Relaxed structures from a DFT study of HNMe2 adsorbed on bare Pt(111)

They can include metastable forms and reference structures, such as a clean host or a free molecule. Learned potentials proposed many of the starting structures, and made any amorphous part.

A slab (C2H7NPt64), relaxed in r2SCAN+rVV10 with the first 32 atoms held:
74
Lattice="11.1024 0 0 -5.5512 9.615 0 0 0 28" pbc="T T F"
Pt 0 1.603 5
Pt 2.776 1.603 5
Pt 5.551 1.603 5
Pt 8.327 1.603 5
Pt -1.388 4.006 5
Pt 1.388 4.006 5
Pt 4.163 4.006 5
Pt 6.939 4.006 5
Pt -2.776 6.41 5
Pt 0 6.41 5
Pt 2.776 6.41 5
Pt 5.551 6.41 5
Pt -4.163 8.814 5
Pt -1.388 8.814 5
Pt 1.388 8.814 5
Pt 4.163 8.814 5
Pt 1.388 0.801 7.266
Pt 4.163 0.801 7.266
Pt 6.939 0.801 7.266
Pt 9.715 0.801 7.266
Pt 0 3.205 7.266
Pt 2.776 3.205 7.266
Pt 5.551 3.205 7.266
Pt 8.327 3.205 7.266
Pt -1.388 5.609 7.266
Pt 1.388 5.609 7.266
Pt 4.163 5.609 7.266
Pt 6.939 5.609 7.266
Pt -2.776 8.012 7.266
Pt 0 8.012 7.266
Pt 2.776 8.012 7.266
Pt 5.551 8.012 7.266
Pt 5.553 0 9.507
Pt -1.379 2.402 9.499
Pt 1.389 2.402 9.501
Pt 4.165 2.401 9.509
Pt 6.945 2.401 9.509
Pt -2.774 4.807 9.508
Pt 0.005 4.825 9.549
Pt 2.783 4.805 9.508
Pt 5.555 4.808 9.509
Pt -4.159 7.212 9.502
Pt -1.373 7.203 9.545
Pt 4.165 7.212 9.503
Pt -5.546 9.612 9.51
Pt -2.774 9.61 9.501
Pt 2.782 9.61 9.498
Pt 1.375 7.197 9.552
Pt 0.01 1.594 11.793
Pt 2.786 1.594 11.793
Pt 5.559 1.604 11.794
Pt 8.338 1.598 11.791
Pt -1.396 3.976 11.773
Pt 1.418 3.976 11.779
Pt 4.18 3.998 11.796
Pt 6.943 4 11.794
Pt -2.793 6.405 11.788
Pt 2.816 6.402 11.788
Pt 5.563 6.407 11.794
Pt -4.157 8.81 11.794
Pt -1.392 8.831 11.786
Pt 1.413 8.839 11.768
Pt 4.177 8.81 11.794
Pt 0.018 6.403 11.929
N -0.128 6.461 14.049
H -1.069 6.842 14.145
H -0.874 4.502 14.279
H 0.702 8.386 14.282
H 0.876 4.676 14.525
H 1.833 7.04 14.535
C -0.096 5.138 14.706
C 0.815 7.388 14.71
H -0.257 5.26 15.782
H 0.608 7.413 15.785

A slab (C2H7NPt64), relaxed in r2SCAN+rVV10 with the first 32 atoms held:
74
Lattice="11.1024 0 0 -5.5512 9.615 0 0 0 28" pbc="T T F"
Pt 0 1.603 5
Pt 2.776 1.603 5
Pt 5.551 1.603 5
Pt 8.327 1.603 5
Pt -1.388 4.006 5
Pt 1.388 4.006 5
Pt 4.163 4.006 5
Pt 6.939 4.006 5
Pt -2.776 6.41 5
Pt 0 6.41 5
Pt 2.776 6.41 5
Pt 5.551 6.41 5
Pt -4.163 8.814 5
Pt -1.388 8.814 5
Pt 1.388 8.814 5
Pt 4.163 8.814 5
Pt 1.388 0.801 7.266
Pt 4.163 0.801 7.266
Pt 6.939 0.801 7.266
Pt 9.715 0.801 7.266
Pt 0 3.205 7.266
Pt 2.776 3.205 7.266
Pt 5.551 3.205 7.266
Pt 8.327 3.205 7.266
Pt -1.388 5.609 7.266
Pt 1.388 5.609 7.266
Pt 4.163 5.609 7.266
Pt 6.939 5.609 7.266
Pt -2.776 8.012 7.266
Pt 0 8.012 7.266
Pt 2.776 8.012 7.266
Pt 5.551 8.012 7.266
Pt 1.39 2.4 9.508
Pt 4.164 2.396 9.505
Pt 6.938 2.4 9.508
Pt 9.715 2.398 9.511
Pt -2.774 4.804 9.511
Pt -0.001 4.804 9.51
Pt 2.775 4.807 9.517
Pt 5.552 4.807 9.517
Pt -1.388 7.21 9.504
Pt 1.396 7.204 9.517
Pt 4.164 7.203 9.519
Pt 6.931 7.204 9.517
Pt -5.548 9.612 9.506
Pt -2.775 9.608 9.507
Pt 0 9.608 9.507
Pt 2.773 9.612 9.506
Pt 0 1.592 11.795
Pt 2.776 1.59 11.792
Pt 5.552 1.59 11.792
Pt 8.327 1.592 11.795
Pt -1.388 3.991 11.794
Pt 1.38 3.985 11.793
Pt 4.164 3.979 11.786
Pt 6.947 3.985 11.793
Pt -2.763 6.399 11.789
Pt -0.012 6.399 11.789
Pt 2.761 6.39 11.821
Pt 5.566 6.39 11.82
Pt -4.159 8.813 11.789
Pt -1.387 8.805 11.793
Pt 1.384 8.813 11.789
Pt 4.164 8.82 11.781
H 2.842 6.532 13.759
H 5.486 6.532 13.759
H 4.164 8.483 14.698
C 2.956 6.849 14.877
C 5.371 6.848 14.877
H 2.085 7.465 15.09
N 4.164 7.547 15.091
H 6.242 7.464 15.091
H 2.93 5.91 15.43
H 5.396 5.909 15.431

A slab (C2H7NPt64), relaxed in rev-vdW-DF2 with the first 32 atoms held:
74
Lattice="11.1835 0 0 -5.5917 9.6852 0 0 0 28.2044" pbc="T T F"
Pt 0 1.615 5.037
Pt 2.796 1.615 5.037
Pt 5.591 1.615 5.037
Pt 8.388 1.615 5.037
Pt -1.398 4.035 5.037
Pt 1.398 4.035 5.037
Pt 4.193 4.035 5.037
Pt 6.99 4.035 5.037
Pt -2.796 6.457 5.037
Pt 0 6.457 5.037
Pt 2.796 6.457 5.037
Pt 5.592 6.457 5.037
Pt -4.193 8.878 5.037
Pt -1.398 8.878 5.037
Pt 1.398 8.878 5.037
Pt 4.193 8.878 5.037
Pt 1.398 0.807 7.319
Pt 4.193 0.807 7.319
Pt 6.99 0.807 7.319
Pt 9.786 0.807 7.319
Pt 0 3.228 7.319
Pt 2.796 3.228 7.319
Pt 5.592 3.228 7.319
Pt 8.388 3.228 7.319
Pt -1.398 5.65 7.319
Pt 1.398 5.65 7.319
Pt 4.193 5.65 7.319
Pt 6.99 5.65 7.319
Pt -2.796 8.07 7.319
Pt 0 8.07 7.319
Pt 2.796 8.07 7.319
Pt 5.592 8.07 7.319
Pt 5.592 0 9.576
Pt -1.391 2.42 9.568
Pt 1.398 2.42 9.57
Pt 4.195 2.419 9.578
Pt 6.994 2.419 9.578
Pt -2.795 4.843 9.576
Pt 2.802 4.84 9.576
Pt 5.595 4.843 9.578
Pt 0.005 4.861 9.616
Pt 1.384 7.25 9.619
Pt -4.19 7.266 9.572
Pt -1.384 7.256 9.612
Pt 4.195 7.265 9.572
Pt -5.588 9.683 9.579
Pt -2.796 9.681 9.571
Pt 2.802 9.681 9.567
Pt 0.008 1.607 11.875
Pt 2.803 1.607 11.876
Pt 5.597 1.617 11.877
Pt 8.396 1.611 11.874
Pt -1.409 4.007 11.853
Pt 1.426 4.007 11.863
Pt 4.208 4.029 11.879
Pt 6.991 4.031 11.877
Pt 2.834 6.449 11.869
Pt -2.813 6.453 11.87
Pt 5.602 6.455 11.876
Pt -4.189 8.876 11.877
Pt -1.403 8.896 11.867
Pt 1.419 8.903 11.85
Pt 4.205 8.876 11.876
Pt 0.018 6.449 12.012
N -0.134 6.516 14.159
H -1.062 6.954 14.239
H -0.998 4.593 14.383
H 0.808 8.4 14.387
H 0.767 4.669 14.655
H 1.862 6.984 14.668
C -0.186 5.19 14.821
C 0.856 7.394 14.827
H -0.356 5.325 15.903
H 0.637 7.442 15.907

A slab (C2H7NPt64), relaxed in vdW-DF2 with the first 32 atoms held:
74
Lattice="11.6431 0 0 -5.8215 10.0832 0 0 0 29.3636" pbc="T T F"
Pt 0 1.681 5.243
Pt 2.911 1.681 5.243
Pt 5.821 1.681 5.243
Pt 8.732 1.681 5.243
Pt -1.456 4.201 5.243
Pt 1.456 4.201 5.243
Pt 4.366 4.201 5.243
Pt 7.277 4.201 5.243
Pt -2.911 6.722 5.243
Pt 0 6.722 5.243
Pt 2.911 6.722 5.243
Pt 5.821 6.722 5.243
Pt -4.366 9.243 5.243
Pt -1.456 9.243 5.243
Pt 1.456 9.243 5.243
Pt 4.366 9.243 5.243
Pt 1.456 0.84 7.62
Pt 4.366 0.84 7.62
Pt 7.277 0.84 7.62
Pt 10.188 0.84 7.62
Pt 0 3.361 7.62
Pt 2.911 3.361 7.62
Pt 5.821 3.361 7.62
Pt 8.732 3.361 7.62
Pt -1.456 5.882 7.62
Pt 1.456 5.882 7.62
Pt 4.366 5.882 7.62
Pt 7.277 5.882 7.62
Pt -2.911 8.402 7.62
Pt 0 8.402 7.62
Pt 2.911 8.402 7.62
Pt 5.821 8.402 7.62
Pt -1.441 2.515 9.954
Pt 1.457 2.517 9.96
Pt 4.37 2.514 9.97
Pt 7.287 2.514 9.969
Pt -2.905 5.039 9.965
Pt 2.92 5.035 9.967
Pt 5.828 5.04 9.969
Pt 0.011 5.066 10.03
Pt -1.432 7.548 10.017
Pt 1.439 7.539 10.03
Pt -4.356 7.562 9.961
Pt 4.369 7.561 9.961
Pt -5.812 10.077 9.974
Pt -2.906 10.073 9.961
Pt 0.004 10.078 9.965
Pt 2.922 10.071 9.954
Pt -1.467 4.147 12.337
Pt 1.494 9.277 12.338
Pt 0.02 1.662 12.376
Pt 2.928 1.661 12.376
Pt 5.837 1.677 12.375
Pt 8.753 1.666 12.371
Pt 1.506 4.147 12.36
Pt 4.397 4.181 12.379
Pt 7.286 4.186 12.375
Pt -2.928 6.71 12.362
Pt 2.981 6.702 12.361
Pt 5.845 6.714 12.376
Pt -4.35 9.232 12.379
Pt 4.391 9.232 12.377
Pt -1.455 9.261 12.363
Pt 0.041 6.695 12.541
N -0.111 6.781 14.784
H -0.99 7.294 14.869
H -1.135 4.932 15.022
H 0.996 8.581 15.027
H 0.616 4.857 15.301
H 1.922 7.092 15.303
C -0.283 5.45 15.459
C 0.963 7.583 15.461
H -0.446 5.6 16.53
H 0.752 7.648 16.533
